Relaxed surfaces of La3RhPd (P21/c)

Miller indices refer to the conventional cell with roughly a = 9.1 Å, b = 7.7 Å, c = 8.5 Å, beta = 105.3°. A slab's termination, or an adsorbate's site, needn't be the most stable one. Unless it was free, the lattice is the bulk crystal's, which may come from another functional.

A (011) slab (24 La, 8 Pd and 8 Rh atoms), relaxed in r2SCAN:
40
Lattice="9.0084 0 0 2.2496 11.2601 0 0 0 24.8634" pbc="T T F"
La 9.347 4.003 7.865
La 10.343 9.452 8.007
La 5.507 2.148 8.114
La 2.097 0.453 8.208
La 5.52 6.263 8.176
Pd 8.518 6.962 8.559
Pd 8.382 1.166 8.682
Rh 2.807 3.552 8.842
Rh 3.862 8.767 8.784
La 2.294 6.331 9.772
La 6.582 9.37 9.826
Pd 7.446 3.42 10.192
Rh 3.998 0.955 10.283
Pd 9.381 8.779 10.76
Rh 4.974 6.868 10.869
La 6.748 0.591 11.135
La 1.327 2.454 11.12
La 4.705 3.889 11.223
La 7.769 6.192 11.227
La 3.167 9.528 11.455
La 3.591 0.239 13.408
La 7.998 3.576 13.636
La 2.054 5.878 13.641
La 5.432 7.313 13.743
La 9.019 9.176 13.728
Rh 1.785 2.899 13.995
Pd 6.386 0.989 14.104
Rh 2.761 8.812 14.58
Pd 8.322 6.347 14.672
La 0.177 0.397 15.038
La 4.465 3.437 15.091
Rh 3.951 6.216 16.021
Rh 2.896 1.001 16.079
Pd 7.385 8.601 16.181
Pd 7.25 2.806 16.304
La 1.239 3.505 16.687
La 10.261 7.62 16.749
La 4.661 9.315 16.656
La 5.424 0.316 16.857
La 6.42 5.765 16.998

A (100) slab (24 La, 8 Pd and 8 Rh atoms), relaxed in r2SCAN with the first 14 atoms held:
40
Lattice="7.6937 0 0 0 8.5239 0 0 0 30.9456" pbc="T T F"
La 3.868 0.14 13.222
La 7.672 4.402 13.222
Pd 1.425 1.826 13.403
Pd 2.422 6.088 13.403
Pd 6.269 1.943 14.256
Pd 5.272 6.205 14.256
La 3.825 3.629 14.437
La 0.021 7.891 14.437
La 1.165 2.165 16.509
La 2.682 6.427 16.509
La 5.31 1.133 16.924
La 6.23 5.394 16.924
Rh 3.576 3.592 17.331
Rh 0.271 7.854 17.331
La 0.945 3.793 7.852
La 2.902 8.055 7.852
La 4.958 3.586 8.101
La 6.582 7.848 8.101
Rh 0.895 0.783 9.049
Rh 2.952 5.045 9.049
Rh 4.645 0.572 9.689
Rh 6.895 4.834 9.689
La 2.65 2.404 10.712
La 1.197 6.666 10.712
La 6.679 1.731 11.002
La 4.861 5.993 11.002
Rh 7.442 2.064 18.989
Rh 4.098 6.326 18.989
La 2.38 0.276 19.469
La 1.467 4.538 19.469
La 5.047 3.473 19.824
La 6.493 7.735 19.824
La 7.676 1.989 21.967
La 3.864 6.251 21.967
Pd 2.467 3.636 22.063
Pd 1.38 7.898 22.063
Pd 5.472 3.802 22.693
Pd 6.069 8.064 22.693
La 3.758 1.375 23.221
La 0.089 5.637 23.221

A (10-2) slab (36 La, 12 Pd and 12 Rh atoms), relaxed in r2SCAN:
60
Lattice="7.6937 0 0 0 17.782 0 0 0 27.1229" pbc="T T F"
La 0.158 1.585 7.951
La 3.689 10.476 7.951
La 5.45 6.047 8.3
La 6.09 14.938 8.3
La 1.392 6.007 9.048
La 2.455 14.898 9.048
Pd 6.302 8.601 9.1
Pd 5.239 17.492 9.1
Pd 2.319 0.371 9.386
Rh 7.174 3.882 9.351
Pd 1.527 9.262 9.386
Rh 4.367 12.773 9.351
La 4.681 2.57 9.59
La 6.86 11.461 9.59
Rh 3.645 5.274 10.409
Rh 0.202 14.165 10.409
La 3.916 8.115 10.893
La 7.624 17.006 10.893
La 1.474 2.807 11.233
La 2.373 11.698 11.233
La 0.054 8.813 11.884
La 3.793 17.704 11.884
La 6.179 5.004 12.104
La 5.361 13.895 12.104
Rh 4.088 2.887 12.634
Rh 7.452 11.778 12.634
La 2.607 5.458 13.276
La 1.24 14.349 13.276
Pd 5.272 7.503 13.522
Pd 6.268 16.394 13.522
Pd 2.421 8.472 13.601
Pd 1.426 17.363 13.601
La 6.454 1.626 13.847
La 5.087 10.517 13.847
Rh 0.241 4.197 14.489
Rh 3.606 13.088 14.489
La 2.332 2.081 15.019
La 1.514 10.972 15.019
La 7.64 7.163 15.239
La 3.901 16.054 15.239
La 5.32 4.277 15.89
La 6.22 13.168 15.89
La 3.777 7.861 16.23
La 0.069 16.752 16.23
Rh 7.492 1.81 16.714
Rh 4.049 10.701 16.714
La 0.834 4.514 17.533
La 3.013 13.405 17.533
Pd 6.166 6.714 17.737
Pd 5.374 15.605 17.737
Rh 3.327 3.202 17.772
Rh 0.52 12.093 17.772
Pd 1.392 7.374 18.023
Pd 2.455 16.265 18.023
La 5.239 1.077 18.075
La 6.302 9.968 18.075
La 1.603 1.038 18.823
La 2.244 9.929 18.823
La 4.005 5.499 19.172
La 7.536 14.39 19.172

A (001) slab (24 La, 8 Pd and 8 Rh atoms), relaxed in r2SCAN with the first 18 atoms held:
40
Lattice="7.6937 0 0 0 9.0084 0 0 0 31.9005" pbc="T T F"
Pd 5.272 1.854 12.009
La 2.682 8.747 12.817
Rh 4.118 6.301 13.379
La 0.021 2.124 13.682
La 3.868 3.5 14.107
Rh 0.271 8.331 14.411
La 6.529 5.885 14.973
Pd 1.425 3.77 15.781
La 2.384 6.558 15.859
La 5.31 0.191 16.042
Pd 6.269 2.979 16.119
La 1.165 0.864 16.928
Rh 7.422 7.426 17.49
La 3.825 3.249 17.793
La 7.672 4.624 18.218
Rh 3.576 0.447 18.521
La 5.012 7.01 19.084
Pd 2.422 4.895 19.892
La 5.555 6.796 8.107
La 1.552 7.159 8.846
Pd 6.858 0.1 9.084
La 4.048 1.093 9.497
La 0.123 2.767 9.725
Rh 7.247 5.714 9.977
Rh 3.776 7.383 10.326
La 4.821 4.681 10.994
Pd 2.354 2.586 11.612
La 6.329 8.065 11.876
La 1.427 5.422 12.154
La 6.267 1.327 19.747
La 1.364 7.692 20.025
Pd 5.34 4.163 20.288
La 2.872 2.068 20.906
Rh 3.917 8.374 21.574
Rh 0.446 1.034 21.924
La 7.57 3.982 22.176
La 3.646 5.656 22.404
Pd 0.835 6.649 22.816
La 6.142 8.598 23.054
La 2.139 8.961 23.794
